Relaxed structures: Sc2AgTiN4

The amount of C in Sc2AgTiN4 was varied, by putting it in place of one N atom (5-fold site) in cells of 32 and 8 atoms. In each cell the atoms and the lattice relaxed.

C substituting for N (5-fold site) in Sc2AgTiN4 (P-6m2), 6.25% C, relaxed in PBEsol (VASP):
{"group": "P-6m2", "cell": {"a": 7.16, "c": 9.22}, "sites": [["Ag", "1f", "2/3", "1/3", 0.5], ["Ag", "3k", 0.1609, 0.3219, 0.5], ["C", "1b", 0, 0, 0.5], ["N", "1a", 0, 0, 0], ["N", "2i", "2/3", "1/3", 0.2154], ["N", "3j", 0.0013, 0.5006, 0], ["N", "3k", 0.005, 0.5025, 0.5], ["N", "6n", 0.167, 0.334, 0.2146], ["Sc", "2g", 0, 0, 0.2445], ["Sc", "6n", 0.5002, 0.0005, 0.2612], ["Ti", "1e", "2/3", "1/3", 0], ["Ti", "3j", 0.1698, 0.3396, 0]]}

C substituting for N (5-fold site) in Sc2AgTiN4 (P-6m2), 25% C, relaxed in PBEsol (VASP):
8
Lattice="1.7736 -3.072 0 1.7736 3.072 0 0 0 9.5432" pbc="T T T"
Ti 1.774 -1.024 0
N 1.774 1.024 0
N 1.774 -1.024 1.981
Sc 1.774 1.024 2.374
Ag 1.774 -1.024 4.772
C 1.774 1.024 4.772
Sc 1.774 1.024 7.169
N 1.774 -1.024 7.562
